Relaxed structures: Fd-3m ZnRh2O4(110) on Fm-3m ZrO2(110)

1 cell of ZnRh2O4(110) on 3 of ZrO2(110), with [1-10] along [1-1-2]; the film is strained by +3.5% and +3.5% in the plane and −3.0% along its normal. The learned potential PET-MAD placed the film on the substrate, for up to three pairs of terminations. DFT then relaxed up to 6 Å on each side of the interface, with the rest of the substrate held and the rest of the film rigid, and the same atoms of each slab alone.

The interface (130 O, 32 Rh, 16 Zn and 33 Zr atoms), relaxed in r2SCAN+rVV10:
211
Lattice="3.5926 5.0807 0 -7.1852 5.0807 0 0 0 56" pbc="T T F"
O -5.389 3.863 6.746
O -1.797 3.863 6.746
O 1.796 3.863 6.746
O -5.389 6.308 6.746
O -1.796 6.308 6.746
O 1.797 6.308 6.746
Zr -3.592 5.079 7.01
Zr 0.001 5.079 7.01
Zr -3.592 10.16 7.01
Zr -1.795 2.539 8.4
Zr -5.387 7.62 8.4
Zr -1.795 7.62 8.4
O 0.001 1.272 8.583
O -3.591 3.796 8.582
O 0.002 3.796 8.582
O -3.592 6.353 8.583
O 0.001 6.353 8.583
O -3.591 8.877 8.582
Zr 0 0 10.45
O -1.796 1.271 10.377
O -5.389 3.819 10.377
O -1.796 3.819 10.377
O 1.797 3.819 10.377
Zr -3.593 5.081 10.45
Zr 0 5.081 10.45
O -5.388 6.352 10.377
O -1.796 6.352 10.377
O 0 1.27 12.165
Zr -1.796 2.54 12.165
Zr 1.796 2.54 12.165
O -3.593 3.81 12.165
O 0 3.81 12.165
O -3.593 6.351 12.165
O 0 6.351 12.165
Zr -1.796 7.621 12.165
O -3.593 8.891 12.165
Zr 0 0 13.962
O -1.796 1.27 13.962
O -5.389 3.811 13.962
O -1.796 3.811 13.962
O 1.796 3.81 13.962
Zr -3.593 5.081 13.962
Zr 0 5.081 13.962
O -5.389 6.351 13.962
O -1.796 6.351 13.962
O 0 1.27 15.758
Zr -1.796 2.54 15.758
Zr 1.796 2.54 15.758
O -3.593 3.81 15.758
O 0 3.81 15.758
O -3.593 6.351 15.758
O 0 6.351 15.758
Zr -1.796 7.621 15.758
O -3.593 8.891 15.758
Zr 0 0 17.554
O -1.796 1.27 17.554
O -5.389 3.811 17.554
O -1.796 3.811 17.554
O 1.796 3.81 17.554
Zr -3.593 5.081 17.554
Zr 0 5.081 17.554
O -5.389 6.351 17.554
O -1.796 6.351 17.554
O 0 1.27 19.351
Zr -1.796 2.54 19.351
Zr 1.796 2.54 19.351
O -3.593 3.81 19.351
O 0 3.81 19.351
O -3.593 6.351 19.351
O 0 6.351 19.351
Zr -1.796 7.621 19.351
O -3.593 8.891 19.351
O -5.38 6.064 20.846
O -1.772 3.671 21.097
Zr 0.011 4.984 21.143
Zr -7.122 5.102 21.105
O 1.656 3.594 21.206
Zr -3.608 5.098 21.157
O -1.793 6.211 21.193
O 1.76 6.194 21.237
O -1.662 8.731 21.271
O 0.194 1.426 22.763
O -3.852 6.437 22.82
Zr -1.736 2.574 22.898
Zr -2.015 7.5 22.921
O -3.676 8.982 22.873
O -0.085 4.004 23.149
O -0.071 6.624 23.19
Zr 1.75 2.755 23.257
O -2.752 4.221 23.405
O -5.155 4.175 24.132
Zr -7.071 5.188 24.525
O -1.425 1.59 24.733
O 1.841 4.147 24.736
Zr 0.275 5.383 24.898
O -2.57 7.022 24.855
Zr -3.607 5.305 24.969
O -5.455 6.529 25.085
O -1.518 4.716 25.858
O 0.023 7.215 25.988
Rh -1.678 8.352 26.011
Zn -1.723 2.829 26.272
O -3.271 9.488 26.352
O -4.268 4.754 27.051
Rh -6 5.942 27.268
O 0.997 4.848 27.412
Rh -0.688 5.969 27.416
O -0.459 2.083 27.49
O -2.174 7.291 27.556
O -5.252 7.307 28.735
Rh 0.294 3.473 28.787
Zn -3.349 4.107 28.751
O -6.884 4.994 28.825
Rh 2.078 6.002 28.79
O 0.326 7.107 28.766
Zn -3.389 8.019 28.824
O -1.384 4.705 28.854
O -0.496 2.132 30.149
O 1.064 4.824 30.136
Rh -5.971 6.065 30.241
O -4.288 4.855 30.336
Rh -0.618 6.032 30.259
O -2.298 7.249 30.386
Zn -1.519 2.9 31.699
Zn 2.13 4.123 31.7
O -6.717 4.796 31.698
O -1.536 4.949 31.7
Rh -3.289 6.054 31.7
O -5.043 7.153 31.698
O 0.143 7.307 31.699
Rh -1.489 8.593 31.699
O -4.285 4.857 33.053
O -2.288 7.25 33.053
Rh -5.982 6.05 33.159
Rh -0.595 6.052 33.157
O -0.49 2.167 33.262
O 1.101 4.857 33.261
Rh 0.307 3.512 34.615
Zn -3.259 4.123 34.616
O -1.328 4.796 34.615
O -6.925 4.949 34.616
Rh 2.1 6.054 34.616
O 0.346 7.153 34.614
O -5.246 7.307 34.615
Zn -3.315 7.98 34.615
O -0.492 2.169 35.969
O 1.104 4.857 35.97
Rh -0.593 6.05 36.075
Rh -5.984 6.052 36.073
O -4.287 4.857 36.178
O -2.287 7.247 36.178
Zn -1.519 2.9 37.532
Zn 2.13 4.123 37.532
O -6.717 4.796 37.531
O -1.536 4.949 37.532
Rh -3.289 6.054 37.532
O -5.043 7.153 37.53
O 0.143 7.307 37.532
Rh -1.489 8.593 37.531
O -4.285 4.857 38.886
O -2.288 7.25 38.885
Rh -5.982 6.05 38.991
Rh -0.595 6.052 38.989
O -0.49 2.167 39.094
O 1.101 4.857 39.094
Rh 0.307 3.512 40.447
Zn -3.259 4.123 40.448
O -1.328 4.796 40.447
O -6.925 4.949 40.448
Rh 2.1 6.054 40.448
O 0.346 7.153 40.446
O -5.246 7.307 40.448
Zn -3.315 7.98 40.448
O -0.492 2.169 41.801
O 1.104 4.857 41.802
Rh -0.593 6.05 41.907
Rh -5.984 6.052 41.905
O -4.287 4.857 42.01
O -2.287 7.247 42.011
Zn -1.519 2.9 43.364
Zn 2.13 4.123 43.364
O -6.717 4.796 43.363
O -1.536 4.949 43.364
Rh -3.289 6.054 43.364
O -5.043 7.153 43.362
O 0.143 7.307 43.364
Rh -1.489 8.593 43.364
O -4.287 4.851 44.718
O -2.287 7.253 44.708
Rh -5.99 6.028 44.817
Rh -0.582 6.07 44.822
O -0.495 2.143 44.93
O 1.092 4.872 44.905
Rh 0.28 3.495 46.254
Zn -3.272 4.13 46.331
O -1.285 4.831 46.278
Rh 2.115 6.059 46.28
O 0.389 7.203 46.255
O -5.301 7.256 46.308
Zn -3.291 7.954 46.272
O -3.344 9.97 46.26
O -0.408 2.108 47.594
O 1.02 4.921 47.637
Rh -5.94 5.978 47.724
Rh -0.697 6.106 47.725
O -2.365 7.238 47.828
O -4.242 4.888 47.863
Zn 1.552 3.542 48.686
Rh -3.267 6.045 49.084
O -1.549 5.263 49.182
O -5.095 7.011 49.233

The strained slab of Fd-3m ZnRh2O4(110) alone (64 O, 32 Rh and 16 Zn atoms), relaxed in r2SCAN+rVV10:
112
Lattice="3.5926 5.0807 0 -7.1852 5.0807 0 0 0 38.4" pbc="T T F"
O -6.525 4.829 7.615
O 0.026 7.263 7.555
Rh -1.548 8.629 7.694
Zn -1.867 2.22 8.073
O -4.303 4.772 8.934
O -2.251 7.291 8.895
Rh -5.896 5.998 9.005
Rh -0.656 6.077 9.028
O -0.393 2.149 9.116
O 1.044 4.931 9.16
O 0.347 7.141 10.44
Zn -3.297 7.993 10.412
Rh 0.334 3.552 10.466
Zn -3.269 4.15 10.478
O -1.356 4.767 10.503
O -6.87 5.009 10.459
Rh 2.119 6.045 10.484
O -5.195 7.394 10.502
O -0.442 2.184 11.831
O 1.102 4.872 11.818
Rh -5.944 6.091 11.915
Rh -0.588 6.061 11.92
O -4.26 4.88 12.03
O -2.262 7.272 12.019
Zn -1.492 2.922 13.367
Zn 2.157 4.145 13.367
O -6.689 4.819 13.366
O -1.509 4.971 13.367
Rh -3.262 6.076 13.367
O -5.016 7.176 13.365
O 0.17 7.329 13.367
Rh -1.462 8.615 13.366
O -4.258 4.879 14.721
O -2.261 7.272 14.72
Rh -5.955 6.072 14.826
Rh -0.568 6.074 14.824
O -0.463 2.189 14.93
O 1.129 4.879 14.929
Rh 0.335 3.534 16.282
Zn -3.232 4.145 16.283
O -1.3 4.819 16.282
O -6.898 4.971 16.283
Rh 2.127 6.076 16.283
O 0.373 7.175 16.281
O -5.219 7.329 16.283
Zn -3.288 8.002 16.283
O -0.465 2.191 17.637
O 1.131 4.879 17.637
Rh -5.957 6.074 17.74
Rh -0.566 6.072 17.742
O -4.26 4.879 17.845
O -2.259 7.269 17.846
Zn -1.492 2.922 19.199
Zn 2.157 4.145 19.199
O -6.689 4.819 19.198
O -1.509 4.971 19.199
Rh -3.262 6.076 19.199
O -5.016 7.176 19.197
O 0.17 7.329 19.199
Rh -1.462 8.615 19.199
O -4.258 4.879 20.553
O -2.261 7.272 20.553
Rh -5.955 6.072 20.658
Rh -0.568 6.074 20.656
O -0.463 2.189 20.762
O 1.129 4.879 20.761
Rh 0.335 3.534 22.115
Zn -3.232 4.145 22.115
O -1.3 4.819 22.114
O -6.898 4.971 22.116
Rh 2.127 6.076 22.115
O 0.373 7.175 22.113
O -5.219 7.329 22.115
Zn -3.288 8.002 22.115
O -0.465 2.191 23.469
O 1.131 4.879 23.469
Rh -5.957 6.074 23.572
Rh -0.566 6.072 23.574
O -4.26 4.879 23.677
O -2.259 7.269 23.678
Zn -1.492 2.922 25.031
Zn 2.157 4.145 25.031
O -6.689 4.819 25.03
O -1.509 4.971 25.032
Rh -3.262 6.076 25.031
O -5.016 7.176 25.03
O 0.17 7.329 25.031
Rh -1.462 8.615 25.031
O -4.26 4.873 26.385
O -2.26 7.275 26.375
Rh -5.962 6.05 26.485
Rh -0.555 6.092 26.49
O -0.468 2.165 26.597
O 1.119 4.894 26.573
Rh 0.307 3.517 27.921
O -6.909 4.912 27.927
O -1.257 4.853 27.945
Rh 2.142 6.081 27.947
O 0.416 7.225 27.922
Zn -3.264 7.976 27.939
Zn -3.245 4.152 27.998
O -5.273 7.278 27.976
O -0.381 2.13 29.261
O 1.047 4.943 29.305
Rh -5.913 6 29.391
Rh -0.67 6.128 29.392
O -4.215 4.91 29.531
O -2.338 7.26 29.495
Zn 1.579 3.564 30.353
O -1.522 5.285 30.849
Rh -3.24 6.067 30.752
O -5.068 7.033 30.901

The interface (130 O, 32 Rh, 16 Zn and 33 Zr atoms), relaxed in r2SCAN+rVV10:
211
Lattice="3.5926 5.0807 0 -7.1852 5.0807 0 0 0 56" pbc="T T F"
O -5.389 3.863 6.58
O -1.797 3.863 6.58
O 1.796 3.863 6.58
O -5.389 6.308 6.581
O -1.796 6.308 6.581
O 1.797 6.308 6.581
Zr -3.592 5.079 6.844
Zr 0.001 5.079 6.844
Zr -3.592 10.16 6.844
Zr -1.795 2.539 8.234
Zr -5.387 7.62 8.234
Zr -1.795 7.62 8.234
O 0.001 1.272 8.417
O -3.591 3.796 8.416
O 0.002 3.796 8.416
O -3.592 6.353 8.417
O 0.001 6.353 8.417
O -3.591 8.877 8.416
O -1.796 1.271 10.211
O -5.389 3.819 10.211
O -1.796 3.819 10.211
O 1.797 3.819 10.211
O -5.388 6.352 10.211
O -1.796 6.352 10.211
Zr 0 0 10.284
Zr -3.593 5.081 10.284
Zr 0 5.081 10.284
O 0 1.27 11.999
Zr -1.796 2.54 11.999
Zr 1.796 2.54 11.999
O -3.593 3.81 11.999
O 0 3.81 11.999
O -3.593 6.351 11.999
O 0 6.351 11.999
Zr -1.796 7.621 11.999
O -3.593 8.891 11.999
Zr 0 0 13.796
O -1.796 1.27 13.796
O -5.389 3.811 13.796
O -1.796 3.811 13.796
O 1.796 3.81 13.796
Zr -3.593 5.081 13.796
Zr 0 5.081 13.796
O -5.389 6.351 13.796
O -1.796 6.351 13.796
O 0 1.27 15.592
Zr -1.796 2.54 15.592
Zr 1.796 2.54 15.592
O -3.593 3.81 15.592
O 0 3.81 15.592
O -3.593 6.351 15.592
O 0 6.351 15.592
Zr -1.796 7.621 15.592
O -3.593 8.891 15.592
Zr 0 0 17.388
O -1.796 1.27 17.388
O -5.389 3.811 17.388
O -1.796 3.811 17.388
O 1.796 3.81 17.388
Zr -3.593 5.081 17.388
Zr 0 5.081 17.388
O -5.389 6.351 17.388
O -1.796 6.351 17.388
O 0 1.27 19.185
Zr -1.796 2.54 19.185
Zr 1.796 2.54 19.185
O -3.593 3.81 19.185
O 0 3.81 19.185
O -3.593 6.351 19.185
O 0 6.351 19.185
Zr -1.796 7.621 19.185
O -3.593 8.891 19.185
O -1.776 3.885 20.897
Zr -3.586 5.074 20.898
O -5.421 6.381 20.927
Zr 0.011 0.043 20.955
O -1.845 1.327 21.039
Zr -0.007 5.055 20.983
O -1.739 6.397 20.995
O -1.866 8.917 21.003
O 1.879 3.83 21.075
O -3.556 3.744 22.576
O -3.64 6.321 22.636
O -0.019 3.701 22.695
O 0.038 1.221 22.772
Zr -1.784 7.598 22.8
Zr -1.762 2.531 22.912
Zr 1.756 2.52 22.886
O -0.102 6.254 22.946
O -3.49 8.838 23.022
Zr -3.594 5.04 24.268
O -1.767 3.986 24.519
O -1.691 1.255 24.587
O 1.657 3.778 24.587
Zr 0.052 5.029 24.579
Zr 3.457 5.081 24.552
O -4.616 3.378 24.667
O -5.432 6.029 24.662
O -2.382 6.554 24.747
Rh -1.672 7.556 26.224
O -0.279 6.053 26.312
O -3.254 8.919 26.285
O -0.572 1.337 27.636
O 1.127 3.778 27.642
O -4.494 3.908 27.631
Rh -6.145 5.223 27.62
Zn 1.126 5.797 27.638
Rh -4.411 7.786 27.616
O -2.683 6.599 27.737
Zn -2.776 4.704 27.96
O -5.374 6.578 28.939
O -3.332 8.924 28.947
Rh 0.131 2.673 28.962
O -1.539 3.858 29.146
Rh -1.657 7.737 29.069
O 0.031 6.578 29.184
O -0.806 1.557 30.487
Rh -2.543 2.669 30.496
O -4.279 3.807 30.486
O 0.875 3.933 30.474
Zn 2.765 4.629 30.493
Rh -0.744 5.211 30.494
Zn -4.322 5.836 30.505
O -2.394 6.471 30.509
O -1.546 3.872 31.827
O 0.05 6.56 31.827
Rh 0.147 2.674 31.93
Rh -1.647 7.753 31.932
O -5.341 6.56 32.035
O -3.34 8.95 32.036
O -0.585 1.419 33.388
O 1.088 3.776 33.387
O -4.504 3.929 33.389
Zn -2.573 4.603 33.389
Rh -6.135 5.215 33.389
Zn 1.076 5.826 33.389
O -2.59 6.652 33.389
Rh -4.343 7.757 33.389
O -5.339 6.56 34.743
O -3.342 8.952 34.743
Rh 0.149 2.672 34.848
Rh -1.649 7.755 34.846
O -1.544 3.869 34.952
O 0.048 6.56 34.951
O -0.794 1.571 36.305
Rh -2.547 2.676 36.305
O -4.301 3.776 36.303
O 0.885 3.929 36.305
Zn 2.816 4.602 36.305
Rh -0.747 5.215 36.305
Zn -4.313 5.826 36.305
O -2.382 6.499 36.304
O -1.546 3.872 37.659
O 0.05 6.56 37.659
Rh 0.147 2.674 37.762
Rh -1.647 7.753 37.764
O -5.341 6.56 37.867
O -3.34 8.95 37.868
O -0.585 1.419 39.22
O 1.088 3.776 39.219
O -4.504 3.929 39.221
Zn -2.573 4.603 39.221
Rh -6.135 5.215 39.221
Zn 1.076 5.826 39.221
O -2.59 6.652 39.222
Rh -4.343 7.757 39.221
O -5.339 6.56 40.575
O -3.342 8.952 40.575
Rh 0.149 2.672 40.681
Rh -1.649 7.755 40.678
O -1.544 3.869 40.784
O 0.048 6.56 40.783
O -0.794 1.571 42.138
Rh -2.547 2.676 42.138
O -4.301 3.776 42.136
O 0.885 3.929 42.137
Zn 2.816 4.602 42.137
Rh -0.747 5.215 42.137
Zn -4.313 5.826 42.138
O -2.382 6.499 42.136
O -1.546 3.872 43.491
O 0.05 6.56 43.492
Rh 0.147 2.674 43.595
Rh -1.647 7.753 43.597
O -5.341 6.56 43.699
O -3.34 8.95 43.7
O -0.586 1.417 45.05
Zn -2.619 4.629 45.041
Rh -6.127 5.215 45.046
Zn 1.045 5.849 45.031
Rh -4.338 7.744 45.047
O 1.091 3.786 45.051
O -4.515 3.932 45.052
O -2.591 6.651 45.054
O -5.349 6.562 46.383
O -3.335 8.948 46.41
Rh 0.158 2.667 46.48
O -1.509 3.849 46.569
O 0.026 6.571 46.606
Rh -1.644 7.75 46.573
Zn 2.643 4.716 47.601
O -0.788 1.542 47.944
Rh -2.542 2.693 47.94
O -4.19 3.778 47.879
O 0.902 3.931 47.948
Rh -0.769 5.204 47.94
O -2.342 6.393 47.875
Zn -4.225 5.765 48.052
O -1.384 3.754 49.171
Rh 0.373 2.508 49.283
O -5.311 6.536 49.44

The strained slab of Fd-3m ZnRh2O4(110) alone (64 O, 32 Rh and 16 Zn atoms), relaxed in r2SCAN+rVV10:
112
Lattice="3.5926 5.0807 0 -7.1852 5.0807 0 0 0 38.4" pbc="T T F"
O 0.104 6.51 7.554
Rh -1.385 7.56 7.727
O -3.132 8.795 7.787
Zn 1.188 5.742 8.955
O -0.525 1.305 9.096
O 1.208 3.755 9.097
O -4.483 3.922 9.057
Rh -6.159 5.174 9.053
O -2.58 6.614 9.058
Rh -4.319 7.777 9.053
Zn -2.764 4.725 9.408
Rh 0.165 2.655 10.394
O -5.362 6.562 10.379
O -3.276 8.899 10.429
Rh -1.614 7.723 10.509
O -1.532 3.856 10.568
O 0.059 6.54 10.594
O -0.783 1.547 11.913
Rh -2.523 2.646 11.922
O -4.26 3.784 11.924
O 0.893 3.917 11.915
Zn 2.782 4.615 11.93
Rh -0.721 5.193 11.924
Zn -4.331 5.833 11.931
O -2.375 6.45 11.925
O -1.531 3.852 13.263
O 0.065 6.54 13.263
Rh 0.163 2.655 13.366
Rh -1.632 7.734 13.368
O -5.326 6.541 13.471
O -3.325 8.931 13.472
O -0.57 1.399 14.824
O 1.104 3.756 14.823
O -4.488 3.91 14.825
Zn -2.558 4.583 14.825
Rh -6.12 5.196 14.825
Zn 1.091 5.807 14.825
O -2.575 6.632 14.826
Rh -4.327 7.737 14.825
O -5.324 6.54 16.179
O -3.327 8.933 16.179
Rh 0.165 2.653 16.285
Rh -1.634 7.736 16.282
O -1.529 3.85 16.388
O 0.063 6.541 16.387
O -0.778 1.552 17.742
Rh -2.531 2.657 17.742
O -4.285 3.756 17.74
O 0.901 3.91 17.741
Zn 2.831 4.583 17.741
Rh -0.731 5.196 17.741
Zn -4.297 5.807 17.741
O -2.366 6.48 17.741
O -1.531 3.852 19.095
O 0.065 6.54 19.096
Rh 0.163 2.655 19.199
Rh -1.632 7.734 19.201
O -5.326 6.541 19.303
O -3.325 8.931 19.304
O -0.57 1.399 20.657
O 1.104 3.756 20.656
O -4.488 3.91 20.657
Zn -2.558 4.583 20.657
Rh -6.12 5.196 20.657
Zn 1.091 5.807 20.658
O -2.575 6.632 20.658
Rh -4.327 7.737 20.658
O -5.324 6.54 22.012
O -3.327 8.933 22.011
Rh 0.165 2.653 22.117
Rh -1.634 7.736 22.115
O -1.529 3.85 22.22
O 0.063 6.541 22.22
O -0.778 1.552 23.574
Rh -2.531 2.657 23.574
O -4.285 3.756 23.572
O 0.901 3.91 23.574
Zn 2.831 4.583 23.574
Rh -0.731 5.196 23.573
Zn -4.297 5.807 23.574
O -2.366 6.48 23.573
O -1.531 3.852 24.927
O 0.065 6.54 24.928
Rh 0.163 2.655 25.031
Rh -1.632 7.734 25.033
O -5.326 6.541 25.136
O -3.325 8.931 25.136
O -0.57 1.398 26.486
O 1.106 3.767 26.487
O -4.5 3.912 26.488
Zn -2.604 4.61 26.478
Rh -6.112 5.196 26.483
Zn 1.06 5.83 26.467
O -2.576 6.631 26.49
Rh -4.323 7.725 26.484
O -5.334 6.542 27.819
O -3.319 8.929 27.846
Rh 0.173 2.648 27.916
O -1.493 3.83 28.005
O 0.042 6.552 28.042
Rh -1.628 7.731 28.009
Zn 2.659 4.697 29.037
O -4.174 3.758 29.315
O -2.327 6.374 29.311
O -0.772 1.522 29.38
Rh -2.527 2.674 29.377
O 0.918 3.912 29.385
Rh -0.753 5.184 29.376
Zn -4.209 5.746 29.488
O -1.369 3.735 30.607
Rh 0.389 2.489 30.72
O -5.296 6.517 30.877

The interface (130 O, 32 Rh, 16 Zn and 33 Zr atoms), relaxed in r2SCAN+rVV10:
211
Lattice="3.5926 5.0807 0 -7.1852 5.0807 0 0 0 57.6" pbc="T T F"
O -5.389 3.863 7.273
O -1.797 3.863 7.273
O 1.796 3.863 7.273
O -5.389 6.308 7.273
O -1.796 6.308 7.273
O 1.797 6.308 7.273
Zr -3.592 5.079 7.536
Zr 0.001 5.079 7.536
Zr -3.592 10.16 7.536
Zr -1.795 2.539 8.927
Zr -5.387 7.62 8.927
Zr -1.795 7.62 8.927
O 0.001 1.272 9.11
O -3.591 3.796 9.109
O 0.002 3.796 9.109
O -3.592 6.353 9.11
O 0.001 6.353 9.11
O -3.591 8.877 9.109
O -1.796 1.271 10.903
O -5.389 3.819 10.903
O -1.796 3.819 10.903
O 1.797 3.819 10.903
O -5.388 6.352 10.903
O -1.796 6.352 10.903
Zr 0 0 10.977
Zr -3.593 5.081 10.977
Zr 0 5.081 10.977
O 0 1.27 12.692
Zr -1.796 2.54 12.692
Zr 1.796 2.54 12.692
O -3.593 3.81 12.692
O 0 3.81 12.692
O -3.593 6.351 12.692
O 0 6.351 12.692
Zr -1.796 7.621 12.692
O -3.593 8.891 12.692
Zr 0 0 14.488
O -1.796 1.27 14.488
O -5.389 3.811 14.488
O -1.796 3.811 14.488
O 1.796 3.81 14.488
Zr -3.593 5.081 14.488
Zr 0 5.081 14.488
O -5.389 6.351 14.488
O -1.796 6.351 14.488
O 0 1.27 16.285
Zr -1.796 2.54 16.285
Zr 1.796 2.54 16.285
O -3.593 3.81 16.285
O 0 3.81 16.285
O -3.593 6.351 16.285
O 0 6.351 16.285
Zr -1.796 7.621 16.285
O -3.593 8.891 16.285
Zr 0 0 18.081
O -1.796 1.27 18.081
O -5.389 3.811 18.081
O -1.796 3.811 18.081
O 1.796 3.81 18.081
Zr -3.593 5.081 18.081
Zr 0 5.081 18.081
O -5.389 6.351 18.081
O -1.796 6.351 18.081
O 0 1.27 19.877
Zr -1.796 2.54 19.877
Zr 1.796 2.54 19.877
O -3.593 3.81 19.877
O 0 3.81 19.877
O -3.593 6.351 19.877
O 0 6.351 19.877
Zr -1.796 7.621 19.877
O -3.593 8.891 19.877
Zr 0.029 5.036 21.625
O -5.428 6.142 21.586
Zr -3.583 10.114 21.615
O -1.819 3.644 21.67
O 1.81 3.629 21.669
Zr -3.649 5.06 21.698
O 1.804 6.208 21.706
O -1.734 8.692 21.724
O -1.787 6.163 21.782
O 0.033 4.005 23.363
O -3.584 8.948 23.406
O -0.005 1.329 23.531
Zr -1.728 2.614 23.458
O -3.801 6.464 23.485
O -3.484 3.945 23.599
Zr -1.849 7.494 23.595
Zr 1.717 2.632 23.666
O 0.123 6.548 23.698
O -1.964 5.907 24.955
Zr -3.545 10.051 25.078
O -1.014 3.426 25.294
O 1.862 3.811 25.285
Zr -3.809 5.079 25.255
Zr -0.016 5.22 25.335
O -1.874 8.755 25.271
O -5.476 6.218 25.477
O 1.889 6.156 25.689
Rh -1.332 2.491 26.929
O -2.873 3.735 27.078
O -0.716 6.045 27.138
O -0.45 3.735 28.434
Rh -2.02 5.061 28.371
O -3.635 6.303 28.37
Rh -0.243 7.578 28.395
O -1.942 8.711 28.423
O 1.52 6.474 28.538
Zn 1.238 4.586 28.767
Zn -5.253 5.453 28.892
O -2.906 3.768 29.747
O -1.237 6.393 29.723
Rh -2.936 7.603 29.765
Rh -1.17 2.544 29.891
O 2.547 3.729 29.928
O 0.544 1.336 29.951
Rh 1.548 2.538 31.298
O -0.188 3.678 31.309
Zn -3.895 4.469 31.321
Rh 3.338 5.071 31.297
Zn -0.235 5.702 31.32
O 1.694 6.337 31.322
O -3.904 6.5 31.28
O -2.225 8.876 31.277
O 0.544 1.343 32.638
O 2.541 3.736 32.637
Rh -1.153 2.536 32.743
Rh -2.951 7.619 32.741
O -2.846 3.734 32.846
O -1.254 6.424 32.845
O -0.417 3.793 34.2
Zn 1.514 4.467 34.2
Rh -2.048 5.079 34.199
Zn -5.615 5.69 34.2
O -3.683 6.363 34.199
O 1.497 6.516 34.2
Rh -0.256 7.621 34.2
O -2.01 8.72 34.198
O -2.848 3.736 35.553
O -1.252 6.424 35.554
Rh -1.155 2.538 35.657
Rh -2.949 7.617 35.659
O 0.542 1.343 35.761
O 2.543 3.734 35.762
Rh 1.54 2.54 37.116
O -0.214 3.64 37.114
Zn -3.875 4.467 37.116
Rh 3.341 5.079 37.115
Zn -0.226 5.69 37.116
O 1.706 6.363 37.115
O -3.892 6.516 37.116
O -2.213 8.874 37.116
O 0.544 1.343 38.47
O 2.541 3.736 38.469
Rh -1.153 2.536 38.575
Rh -2.951 7.619 38.573
O -2.846 3.734 38.678
O -1.254 6.424 38.678
O -0.417 3.793 40.032
Zn 1.514 4.467 40.032
Rh -2.048 5.079 40.031
Zn -5.615 5.69 40.032
O -3.683 6.363 40.031
O 1.497 6.516 40.032
Rh -0.256 7.621 40.032
O -2.01 8.72 40.03
O -2.848 3.736 41.386
O -1.252 6.424 41.386
Rh -1.155 2.538 41.489
Rh -2.949 7.617 41.491
O 0.542 1.343 41.594
O 2.543 3.734 41.595
Rh 1.54 2.54 42.948
O -0.214 3.64 42.946
Zn -3.875 4.467 42.948
Rh 3.341 5.079 42.948
Zn -0.226 5.69 42.948
O 1.706 6.363 42.947
O -3.892 6.516 42.948
O -2.213 8.874 42.948
O 0.544 1.343 44.302
O 2.541 3.736 44.302
Rh -1.153 2.536 44.407
Rh -2.951 7.619 44.405
O -2.846 3.734 44.511
O -1.254 6.424 44.51
O -0.421 3.812 45.849
Zn -5.631 5.702 45.836
Zn 1.542 4.441 45.851
Rh -2.05 5.082 45.853
O -3.681 6.373 45.876
O 1.483 6.502 45.851
Rh -0.257 7.618 45.853
O -2.018 8.724 45.876
O -2.854 3.743 47.22
O -1.237 6.409 47.213
Rh -1.142 2.527 47.333
Rh -2.945 7.617 47.343
O 0.539 1.339 47.393
O 2.554 3.729 47.422
Zn 0.135 5.436 48.238
Zn -4.091 4.615 48.413
O -0.134 3.624 48.655
O 1.754 6.292 48.654
Rh 1.512 2.515 48.798
Rh 3.348 5.11 48.798
O -3.851 6.499 48.808
O -2.194 8.847 48.807
O 0.722 1.21 49.959
O 2.551 3.726 50.068
Rh -3.09 7.706 50.316
